Relaxed surfaces of TcMo2 (I4/mmm)

Miller indices refer to the conventional cell with roughly a = 3.1 Å, c = 9.3 Å. A slab's termination, or an adsorbate's site, needn't be the most stable one. Unless it was free, the lattice is the bulk crystal's, which may come from another functional.

A (110) slab (14 Mo and 7 Tc atoms), relaxed in r2SCAN+rVV10:
21
Lattice="4.4106 0 0 -2.2053 4.6634 0 0 0 27.8119" pbc="T T F"
Mo 2.205 1.556 7.337
Mo 0 3.107 7.337
Tc 0 0 7.466
Tc 2.205 0 9.498
Mo 0 1.583 9.472
Mo 2.205 3.081 9.472
Tc 0 0 11.712
Mo 2.205 1.57 11.702
Mo 0 3.093 11.702
Tc 2.205 0 13.906
Mo 0 1.57 13.906
Mo 2.205 3.094 13.906
Tc 0 0 16.1
Mo 2.205 1.57 16.11
Mo 0 3.093 16.11
Tc 2.205 0 18.314
Mo 0 1.583 18.34
Mo 2.205 3.081 18.34
Tc 0 0 20.346
Mo 2.205 1.556 20.475
Mo 0 3.107 20.475

A (103) slab (14 Mo and 7 Tc atoms), relaxed in r2SCAN+rVV10:
21
Lattice="3.1188 0 0 -1.5594 6.6055 0 0 0 27.8117" pbc="T T F"
Mo 0 2.142 7.327
Mo 0 6.604 7.323
Tc 1.56 4.359 7.484
Tc 1.56 2.163 9.491
Mo 0.001 4.377 9.499
Mo 1.56 6.587 9.451
Mo 0 2.183 11.721
Mo 1.56 4.37 11.693
Tc 0.001 6.567 11.713
Mo 1.56 2.163 13.893
Tc 0 4.376 13.906
Mo 1.559 6.589 13.918
Tc -0.001 2.184 16.098
Mo 1.559 4.381 16.118
Mo 0 6.569 16.091
Mo -0.001 4.375 18.313
Tc 1.559 6.588 18.321
Mo 1.559 2.165 18.361
Tc 1.559 4.392 20.328
Mo 1.559 0.004 20.485
Mo 0 2.147 20.489

A (001) slab (6 Mo and 3 Tc atoms), relaxed in r2SCAN+rVV10 with the first 3 atoms held:
9
Lattice="3.1188 0 0 0 3.1188 0 0 0 27.001" pbc="T T F"
Tc 1.559 1.559 11.953
Mo 0 0 13.523
Mo 1.559 1.559 15.048
Tc 0 0 7.499
Mo 1.559 1.559 8.78
Mo 0 0 10.417
Tc 0 0 16.577
Mo 1.559 1.559 18.232
Mo 0 0 19.57

A (101) slab (10 Mo and 5 Tc atoms), relaxed in r2SCAN+rVV10:
15
Lattice="3.1188 0 0 -1.5594 4.9172 0 0 0 28.3737" pbc="T T F"
Mo 1.561 1.045 7.473
Tc 1.561 3.947 8.356
Mo 0.001 1.938 9.176
Mo 0.002 4.871 10.244
Tc 1.56 2.916 11.242
Mo 0.002 0.949 12.209
Mo 0 3.931 13.186
Tc 1.559 1.95 14.187
Mo 1.559 4.886 15.188
Mo -0.002 2.951 16.165
Tc 1.559 0.984 17.132
Mo 1.557 3.946 18.129
Mo -0.001 1.962 19.198
Tc -0.001 4.87 20.018
Mo 1.558 2.855 20.901

A (112) slab (16 Mo and 8 Tc atoms), relaxed in r2SCAN+rVV10:
24
Lattice="4.4106 0 0 0 5.1585 0 0 0 29.877" pbc="T T F"
Mo 0 2.962 7.499
Tc 2.205 4.12 8.209
Mo 0 0.561 8.581
Mo 2.205 1.792 9.198
Tc 0 3.24 9.972
Mo 2.205 4.679 10.637
Mo 0 0.905 11.218
Tc 2.205 2.341 11.935
Mo 0 3.733 12.651
Mo 2.205 5.15 13.276
Tc 0 1.392 13.941
Mo 2.205 2.804 14.637
Mo 0 4.187 15.24
Tc 2.205 0.44 15.936
Mo 0 1.841 16.601
Mo 2.205 3.257 17.226
Tc 0 4.65 17.942
Mo 2.205 0.927 18.66
Mo 0 2.312 19.24
Tc 2.205 3.75 19.905
Mo 0 0.04 20.679
Mo 2.205 1.271 21.296
Tc 0 2.871 21.668
Mo 2.205 4.028 22.378

A (213) slab (20 Mo and 10 Tc atoms), relaxed in r2SCAN+rVV10:
30
Lattice="5.1585 0 0 0.9428 6.9098 0 0 0 26.0451" pbc="T T F"
Mo 1.379 1.883 7.454
Tc 5.148 4.173 7.545
Mo 3.801 6.511 7.462
Mo 2.8 3.805 8.501
Mo 1.449 6.105 8.484
Tc 4.211 1.493 8.581
Mo 1.816 1.181 9.816
Mo 5.607 3.501 9.846
Tc 4.18 5.802 9.855
Mo 4.672 0.775 11.09
Tc 3.27 3.088 11.098
Mo 1.844 5.386 11.063
Tc 2.324 0.395 12.406
Mo 0.912 2.704 12.404
Mo 4.674 5 12.421
Mo 3.748 2.291 13.641
Tc 2.337 4.6 13.639
Mo 6.088 6.905 13.624
Tc 1.391 1.907 14.947
Mo 5.147 4.22 14.955
Mo 3.759 6.519 14.982
Mo 4.212 1.494 16.199
Mo 2.844 3.814 16.229
Tc 1.423 6.102 16.19
Mo 1.86 1.19 17.544
Tc 5.608 3.502 17.464
Mo 4.154 5.8 17.561
Tc 4.671 0.822 18.5
Mo 3.282 3.111 18.591
Mo 1.802 5.394 18.583

A (116) slab (20 Mo and 10 Tc atoms), relaxed in r2SCAN+rVV10:
30
Lattice="4.4106 0 0 0 8.0943 0 0 0 26.039" pbc="T T F"
Mo 0 7.143 7.437
Mo 0 1.725 7.481
Tc 0 4.473 7.545
Tc 2.205 2.601 8.548
Mo 2.205 5.334 8.492
Mo 2.205 8.04 8.525
Tc 0 0.931 9.829
Mo 0 6.322 9.82
Mo 0 3.625 9.86
Mo 2.205 1.793 11.113
Mo 2.205 4.484 11.055
Tc 2.205 7.179 11.077
Mo 0 0 12.418
Mo 0 2.686 12.405
Tc 0 5.378 12.408
Mo 2.205 0.85 13.621
Tc 2.205 3.566 13.631
Mo 2.205 6.259 13.634
Mo 0 7.152 14.926
Tc 0 1.766 14.962
Mo 0 4.461 14.984
Mo 2.205 2.623 16.219
Mo 2.205 5.32 16.179
Tc 2.205 8.013 16.21
Mo 0 0.904 17.514
Mo 0 3.611 17.547
Tc 0 6.343 17.491
Tc 2.205 4.471 18.494
Mo 2.205 1.802 18.602
Mo 2.205 7.219 18.558

A (102) slab (20 Mo and 10 Tc atoms), relaxed in r2SCAN+rVV10:
30
Lattice="3.1188 0 0 0 11.2203 0 0 0 27.0938" pbc="T T F"
Mo 0 5.017 7.458
Tc 1.559 2.95 7.931
Mo 0 0.75 8.168
Mo 1.559 9.981 8.524
Tc 0 7.804 9.128
Mo 1.559 5.631 9.3
Mo 0 3.424 9.93
Tc 1.559 1.259 10.312
Mo 0 10.289 10.719
Mo 1.559 8.164 11.117
Tc 0 5.989 11.642
Mo 1.559 3.863 12.017
Mo 0 1.687 12.48
Tc 1.559 10.772 12.876
Mo 0 8.576 13.344
Mo 1.559 6.472 13.75
Tc 0 4.276 14.217
Mo 1.559 2.14 14.614
Mo 0 11.185 15.077
Tc 1.559 9.059 15.452
Mo 0 6.884 15.976
Mo 1.559 4.759 16.375
Tc 0 2.568 16.782
Mo 1.559 0.404 17.164
Mo 0 9.416 17.794
Tc 1.559 7.243 17.966
Mo 0 5.067 18.57
Mo 1.559 3.077 18.926
Tc 0 0.877 19.163
Mo 1.559 10.031 19.636

A (114) slab (20 Mo and 10 Tc atoms), relaxed in r2SCAN+rVV10:
30
Lattice="4.4106 0 0 2.2053 6.4188 0 0 0 30.0478" pbc="T T F"
Mo 4.411 4.487 7.515
Tc 4.411 1.857 8.053
Mo 2.205 5.614 8.399
Mo 2.205 2.955 8.809
Tc 2.205 0.367 9.344
Mo 4.411 4.148 9.942
Mo 4.411 1.501 10.462
Tc 2.205 5.232 10.991
Mo 2.205 2.604 11.523
Mo 2.205 0.003 12.072
Tc 4.411 3.73 12.662
Mo 4.411 1.067 13.148
Mo 2.205 4.881 13.682
Tc 2.205 2.21 14.26
Mo 4.411 5.987 14.78
Mo 4.411 3.377 15.268
Tc 4.411 0.735 15.787
Mo 2.205 4.483 16.366
Mo 2.205 1.877 16.9
Tc 4.411 5.633 17.386
Mo 4.411 2.942 17.976
Mo 4.411 0.341 18.524
Tc 2.205 4.132 19.057
Mo 2.205 1.443 19.586
Mo 4.411 5.216 20.105
Tc 4.411 2.578 20.704
Mo 2.205 6.408 21.239
Mo 2.205 3.749 21.649
Tc 2.205 1.088 21.994
Mo 4.411 4.877 22.533

A (105) slab (40 Mo and 20 Tc atoms), relaxed in r2SCAN+rVV10:
60
Lattice="3.1188 0 0 0 18.1703 0 0 0 30.5887" pbc="T T F"
Tc 0 0.142 7.547
Mo 1.559 2.167 7.841
Mo 0 11.431 7.969
Mo 1.559 13.317 8.298
Mo 0 4.218 8.401
Tc 0 15.406 9.027
Tc 1.559 6.294 9.056
Mo 1.559 17.544 9.331
Mo 0 8.507 9.414
Mo 1.559 10.621 9.871
Mo 0 1.607 9.95
Tc 1.559 3.698 10.494
Tc 0 12.824 10.512
Mo 1.559 14.941 11.011
Mo 0 5.882 11.055
Mo 1.559 8.003 11.491
Mo 0 17.115 11.555
Tc 1.559 1.019 12.07
Tc 0 10.162 12.082
Mo 1.559 12.264 12.616
Mo 0 3.206 12.669
Mo 1.559 5.308 13.14
Mo 0 14.409 13.169
Tc 0 7.469 13.725
Tc 1.559 16.525 13.676
Mo 1.559 9.591 14.19
Mo 0 0.531 14.263
Mo 1.559 2.63 14.74
Mo 0 11.722 14.773
Tc 0 4.795 15.318
Tc 1.559 13.865 15.271
Mo 1.559 6.938 15.815
Mo 0 16.029 15.849
Mo 1.559 18.129 16.326
Mo 0 9.069 16.398
Tc 0 2.135 16.913
Tc 1.559 11.191 16.863
Mo 1.559 4.251 17.42
Mo 0 13.352 17.449
Mo 1.559 15.454 17.92
Mo 0 6.396 17.973
Tc 1.559 8.498 18.507
Tc 0 17.641 18.518
Mo 1.559 1.545 19.034
Mo 0 10.657 19.098
Mo 1.559 12.778 19.533
Mo 0 3.719 19.578
Tc 1.559 5.836 20.077
Tc 0 14.962 20.094
Mo 1.559 17.053 20.638
Mo 0 8.039 20.718
Mo 1.559 10.153 21.174
Mo 0 1.116 21.257
Tc 0 12.366 21.532
Tc 1.559 3.254 21.561
Mo 1.559 14.442 22.188
Mo 0 5.343 22.291
Mo 1.559 7.229 22.619
Mo 0 16.493 22.748
Tc 1.559 0.348 23.041

A (100) slab (20 Mo and 10 Tc atoms), relaxed in r2SCAN+rVV10:
30
Lattice="3.1188 0 0 0 9.3268 0 0 0 28.6145" pbc="T T F"
Mo 0 3.105 7.438
Mo 0 6.221 7.438
Tc 0 0 7.491
Mo 1.559 1.578 8.741
Mo 1.559 7.749 8.741
Tc 1.559 4.663 8.797
Tc 0 0 10.431
Mo 0 3.105 10.451
Mo 0 6.222 10.451
Mo 1.559 1.56 11.889
Tc 1.559 4.663 11.928
Mo 1.559 7.767 11.889
Tc 0 0 13.556
Mo 0 3.097 13.586
Mo 0 6.23 13.586
Mo 1.559 1.566 15.028
Mo 1.559 7.76 15.028
Tc 1.559 4.663 15.059
Tc 0 0 16.686
Mo 0 3.104 16.726
Mo 0 6.223 16.726
Mo 1.559 1.558 18.163
Tc 1.559 4.663 18.183
Mo 1.559 7.768 18.163
Tc 0 0 19.818
Mo 0 3.085 19.874
Mo 0 6.241 19.874
Tc 1.559 4.663 21.124
Mo 1.559 1.558 21.177
Mo 1.559 7.769 21.177

A (211) slab (20 Mo and 10 Tc atoms), relaxed in r2SCAN+rVV10:
30
Lattice="5.1585 0 0 2.3302 6.3745 0 0 0 27.9101" pbc="T T F"
Mo 5.592 2.534 7.538
Tc 3.316 3.761 7.967
Mo 6.113 5.027 8.245
Mo 3.786 6.166 8.649
Tc 4.235 1.093 9.111
Mo 1.862 2.321 9.531
Mo 4.676 3.621 10.071
Tc 2.295 4.836 10.515
Mo 5.086 6.093 10.951
Mo 0.434 0.976 11.398
Tc 3.255 2.226 11.902
Mo 6.082 3.449 12.359
Mo 3.767 4.725 12.801
Tc 6.577 5.952 13.247
Mo 1.867 0.823 13.744
Mo 4.678 2.082 14.166
Tc 2.299 3.326 14.663
Mo 5.109 4.554 15.109
Mo 2.795 5.83 15.551
Tc 3.291 0.678 16.008
Mo 0.953 1.928 16.512
Mo 3.79 3.186 16.959
Tc 6.581 4.443 17.395
Mo 4.2 5.658 17.839
Mo 4.684 0.583 18.379
Tc 2.311 1.811 18.799
Mo 5.091 3.113 19.261
Mo 2.764 4.252 19.665
Tc 5.56 5.518 19.943
Mo 0.954 0.37 20.372
